Relaxed point defects in Bi2Se3 (C2/m)

Each is one defect in a periodic cell, named by the atoms that it adds and removes. Nearby atoms may have rearranged, and its site needn't be the most stable one. Unless it was free, the lattice is the bulk crystal's, which may come from another functional.

One interstitial Cu atom (Bi20CuSe30, charge +1), loosely relaxed in r2SCAN+rVV10:
51
Lattice="-0.5838 0 9.5391 7.4616 -10.1101 -0.0381 7.4616 10.1101 -0.0381" pbc="T T T"
Cu 8.535 -3.964 0.75
Se 9.893 -6.048 1.325
Se 9.958 -2.008 1.3
Se 6.393 -8.135 1.437
Se 6.281 -4.062 1.439
Se 2.501 -0.02 1.408
Se 6.397 0.028 1.423
Se 9.953 2.041 1.376
Se 6.412 4.053 1.379
Se 9.944 6.07 1.39
Se 6.414 8.066 1.38
Bi 11.358 -4.034 2.822
Bi 7.654 -1.969 2.829
Bi 7.637 2.047 2.816
Bi 7.619 6.059 2.814
Bi 7.617 -6.135 2.866
Bi 3.843 -2.018 2.918
Bi 0.19 -0.049 2.852
Bi 11.366 0.069 2.891
Bi 3.879 2.001 2.899
Bi 11.282 4.054 2.88
Se 9.319 -4.042 4.617
Se 12.508 -2.03 4.748
Se 9.299 -0.003 4.658
Se 1.838 2.02 4.689
Se 9.304 4.043 4.733
Se 1.854 -2.027 4.765
Se 12.46 1.997 4.831
Se 5.043 4.048 4.781
Se 5.055 -4.049 4.874
Se 5.008 0.023 4.863
Bi 10.512 -2.042 6.6
Bi 3.052 4.048 6.635
Bi 6.703 -6.146 6.679
Bi 3.056 -4.052 6.706
Bi 6.7 -1.936 6.66
Bi 3.01 -0.007 6.732
Bi 14.171 -0.027 6.674
Bi 10.463 2.011 6.701
Bi 6.705 2.054 6.712
Bi 6.773 6.064 6.701
Se 8.072 -4.044 7.918
Se 7.936 -8.129 8.117
Se 7.929 0.037 8.111
Se 11.86 -0.036 8.119
Se 7.947 4.046 8.148
Se 4.436 6.058 8.106
Se 7.947 8.081 8.143
Se 4.436 -6.091 8.178
Se 4.441 -2.008 8.172
Se 4.395 2.05 8.157

One interstitial Cu atom (Bi20CuSe30, charge +3), relaxed in r2SCAN+rVV10:
51
Lattice="-0.5838 0 9.5391 7.4616 -10.1101 -0.0381 7.4616 10.1101 -0.0381" pbc="T T T"
Cu 8.584 -4.013 0.782
Se 6.856 8.083 0.957
Se 9.936 -6.064 1.306
Se 9.994 -2.036 1.303
Se 9.965 2.032 1.35
Se 6.42 -8.122 1.439
Se 6.299 -4.037 1.406
Se 2.622 0.023 1.387
Se 6.415 -0.002 1.396
Se 6.447 4.057 1.387
Se 10.058 6.054 1.362
Bi 7.633 -6.101 2.828
Bi 7.689 -1.967 2.819
Bi 0.35 0.065 2.826
Bi 7.646 2.025 2.794
Bi 11.332 4.033 2.834
Bi 7.777 5.969 2.791
Bi 11.359 -4.074 2.856
Bi 11.34 0.088 2.889
Bi 3.924 2.016 2.897
Bi 3.898 -2.016 2.98
Se 9.324 -4.076 4.637
Se 1.825 1.99 4.626
Se 9.281 4.079 4.622
Se 12.533 -2.03 4.711
Se 9.284 0.017 4.654
Se 1.818 -2.015 4.793
Se 5.044 -4.065 4.865
Se 5.013 0.044 4.866
Se 12.456 1.968 4.891
Se 5.064 4.078 4.889
Bi 10.448 -2.041 6.54
Bi 6.687 -6.113 6.678
Bi 3.04 -4.073 6.68
Bi 6.645 -1.945 6.702
Bi 3.026 0.038 6.729
Bi 14.019 0.069 6.683
Bi 6.714 2.015 6.747
Bi 10.429 2.042 6.729
Bi 3.009 4.024 6.688
Bi 6.607 5.971 6.712
Se 8.054 -4.033 7.934
Se 7.889 -8.116 8.101
Se 11.748 -0.001 8.131
Se 7.903 4.054 8.143
Se 4.324 6.043 8.135
Se 4.413 -6.078 8.181
Se 4.371 -2.02 8.184
Se 7.911 -0.009 8.163
Se 4.395 2.041 8.188
Se 7.539 8.085 8.53

One interstitial Cu atom (Bi20CuSe30, charge -1), relaxed in r2SCAN+rVV10:
51
Lattice="-0.5838 0 9.5391 7.4616 -10.1101 -0.0381 7.4616 10.1101 -0.0381" pbc="T T T"
Cu 8.302 -4.299 0.422
Se 10.12 -5.929 1.01
Se 9.868 -2.057 1.301
Se 2.495 0 1.36
Se 9.9 2.071 1.426
Se 6.526 4.079 1.423
Se 10.007 6.099 1.443
Se 6.488 8.081 1.369
Se 6.456 -0.026 1.479
Se 6.312 -8.081 1.672
Se 6.373 -4.099 1.67
Bi 11.458 -4.075 2.548
Bi 3.899 2.178 2.546
Bi 11.325 0.012 2.758
Bi 0.198 -0.034 2.89
Bi 7.625 2.022 2.922
Bi 7.709 6.077 2.878
Bi 7.681 -1.99 2.986
Bi 3.87 -1.926 2.954
Bi 11.311 4.046 2.971
Bi 7.706 -6.158 3.27
Se 9.51 -4.085 4.49
Se 2.041 2.029 4.528
Se 9.321 0.001 4.626
Se 12.537 -1.964 4.722
Se 1.857 -1.975 4.772
Se 5.123 4.016 4.761
Se 9.257 4.054 4.762
Se 5.027 -0.015 4.939
Se 4.915 -4.062 5.021
Se 12.319 2.044 5.023
Bi 6.615 -6.132 6.33
Bi 10.498 -2.019 6.552
Bi 14.098 0 6.649
Bi 3.052 4.015 6.576
Bi 6.717 6.094 6.565
Bi 6.612 -1.934 6.684
Bi 6.667 2.032 6.662
Bi 2.975 -0.06 6.801
Bi 2.971 -4.16 6.972
Bi 10.409 2.103 7.006
Se 8.172 -4.067 7.708
Se 8.05 -8.09 7.866
Se 4.444 6.082 8.033
Se 7.9 0.008 8.121
Se 7.838 4.083 8.077
Se 7.913 8.105 8.087
Se 11.828 -0.04 8.201
Se 4.404 2.026 8.156
Se 4.396 -2.047 8.292
Se 4.264 -6.076 8.44

One interstitial Cu atom (Bi20CuSe30, atomic moments summing to 0.7 μB), relaxed in r2SCAN+rVV10:
51
Lattice="-0.5838 0 9.5391 7.4616 -10.1101 -0.0381 7.4616 10.1101 -0.0381" pbc="T T T"
Cu 8.295 -4.269 0.465
Se 9.965 -6.011 1.249
Se 9.855 -2.043 1.34
Se 2.486 -0.025 1.389
Se 9.945 2.075 1.393
Se 6.474 4.069 1.384
Se 9.988 6.067 1.434
Se 6.458 8.073 1.364
Se 6.393 -8.088 1.526
Se 6.443 0.013 1.468
Se 6.333 -4.047 1.62
Bi 11.402 -4.055 2.685
Bi 3.892 2.059 2.731
Bi 11.324 0.013 2.774
Bi 7.659 6.07 2.835
Bi 0.183 -0.039 2.874
Bi 7.642 2.057 2.858
Bi 3.841 -1.985 2.956
Bi 7.649 -1.943 2.991
Bi 11.334 4.036 2.951
Bi 7.643 -6.151 3.101
Se 9.42 -4.054 4.556
Se 9.327 0.014 4.631
Se 1.926 2.018 4.608
Se 12.541 -1.999 4.724
Se 1.843 -2.006 4.783
Se 5.082 4.031 4.758
Se 9.303 4.05 4.763
Se 5.023 0.008 4.909
Se 12.42 2.014 4.927
Se 4.989 -4.038 4.958
Bi 6.693 -6.151 6.468
Bi 10.521 -2.026 6.556
Bi 3.039 4.037 6.591
Bi 6.742 6.082 6.629
Bi 6.644 -1.913 6.678
Bi 14.139 -0.012 6.665
Bi 6.682 2.055 6.698
Bi 3.007 -4.091 6.836
Bi 2.995 -0.02 6.767
Bi 10.448 2.056 6.831
Se 8.163 -4.057 7.772
Se 7.975 -8.098 8.016
Se 7.923 0.036 8.111
Se 7.896 4.072 8.113
Se 4.433 6.064 8.06
Se 7.924 8.088 8.117
Se 4.41 -6.078 8.242
Se 4.407 -2.01 8.245
Se 11.849 -0.041 8.16
Se 4.39 2.052 8.163

One interstitial Cu atom (Bi20CuSe30, charge +2, atomic moments summing to 0.6 μB), relaxed in r2SCAN+rVV10:
51
Lattice="-0.5838 0 9.5391 7.4616 -10.1101 -0.0381 7.4616 10.1101 -0.0381" pbc="T T T"
Cu 8.562 -4.019 0.724
Se 6.701 8.077 1.148
Se 9.94 -6.072 1.313
Se 9.986 -2.027 1.293
Se 6.423 -8.115 1.436
Se 6.317 -4.043 1.447
Se 2.544 -0.006 1.404
Se 6.417 0.013 1.423
Se 9.951 2.039 1.352
Se 6.424 4.049 1.398
Se 10.003 6.069 1.37
Bi 11.391 -4.062 2.826
Bi 7.691 -1.962 2.835
Bi 0.256 0.004 2.848
Bi 11.362 0.074 2.848
Bi 7.65 2.042 2.822
Bi 11.31 4.047 2.838
Bi 7.701 6.025 2.795
Bi 7.658 -6.129 2.861
Bi 3.891 1.986 2.897
Bi 3.857 -2.02 2.97
Se 9.358 -4.057 4.621
Se 9.316 0.007 4.64
Se 12.542 -2.024 4.708
Se 1.82 2.003 4.663
Se 9.299 4.062 4.667
Se 1.816 -2.017 4.804
Se 5.053 4.061 4.848
Se 5.024 -4.052 4.874
Se 4.972 0.038 4.885
Se 12.461 1.978 4.852
Bi 10.492 -2.037 6.549
Bi 6.674 -6.134 6.652
Bi 3.022 -4.063 6.711
Bi 6.654 -1.935 6.663
Bi 14.105 0.016 6.689
Bi 6.704 2.031 6.726
Bi 10.452 2.022 6.713
Bi 3.03 4.046 6.677
Bi 6.676 6.03 6.713
Bi 2.998 0.024 6.776
Se 8.058 -4.033 7.879
Se 7.899 -8.103 8.119
Se 7.916 0.004 8.136
Se 11.81 -0.016 8.123
Se 7.927 4.048 8.13
Se 4.371 6.057 8.133
Se 4.417 -6.087 8.178
Se 4.396 -2.014 8.187
Se 4.4 2.05 8.19
Se 7.665 8.082 8.368
